Relaxed point defects in La4AuTe3 (Pm-3m)

Each is one defect in a periodic cell, named by the atoms that it adds and removes. Nearby atoms may have rearranged, and its site needn't be the most stable one. Unless it was free, the lattice is the bulk crystal's, which may come from another functional.

One La vacancy (Au6La23Te18), relaxed in r2SCAN+rVV10:
47
Lattice="-6.4103 0 -12.8206 -12.8206 -6.4103 -6.4103 -25.6411 0 -12.8206" pbc="T T T"
La -38.475 -6.401 -28.841
Te -41.667 -6.339 -28.846
Te -35.265 -3.205 -25.634
La -32.051 -3.205 -25.632
La -38.462 -6.404 -22.436
Te -35.249 -6.409 -22.428
Te -32.047 -3.205 -22.421
La -28.846 -3.205 -22.436
La -35.26 -6.403 -19.216
Au -25.639 -6.405 -19.227
La -32.068 -3.205 -19.22
Te -28.857 -3.205 -19.226
La -25.641 -3.205 -19.24
Te -22.428 -3.205 -19.238
Au -25.639 -0.005 -19.227
La -22.436 0 -19.231
La -19.217 -6.401 -16.031
La -28.853 -3.205 -16.018
Te -25.641 -3.205 -16.026
La -22.429 -3.205 -16.033
Te -19.164 -3.205 -16.031
Te -12.888 -3.205 -16.021
Te -16.026 -0.071 -16.026
La -19.217 -0.009 -16.031
La -12.834 -0.009 -16.021
Te -16.021 -3.205 -12.909
Au -25.644 -6.405 -12.825
La -16.022 -6.403 -12.835
Te -22.425 -3.205 -12.826
La -19.214 -3.205 -12.832
La -12.832 -3.205 -12.824
Au -25.644 -0.005 -12.825
Au -19.231 0 -12.821
La -16.022 -0.007 -12.835
La -9.615 0 -12.821
Te -16.033 -6.409 -9.623
Te -19.235 -3.205 -9.63
La -16.028 -3.205 -9.633
Te -12.821 -3.205 -9.615
La -9.613 -3.205 -9.598
Te -16.033 -0.001 -9.623
La -12.821 -0.007 -9.615
Te -9.608 -0.001 -9.608
La -12.809 -3.205 -6.407
La -9.619 -0.007 -6.396
Au -6.41 0 -6.41
Te -9.62 -3.205 -6.322
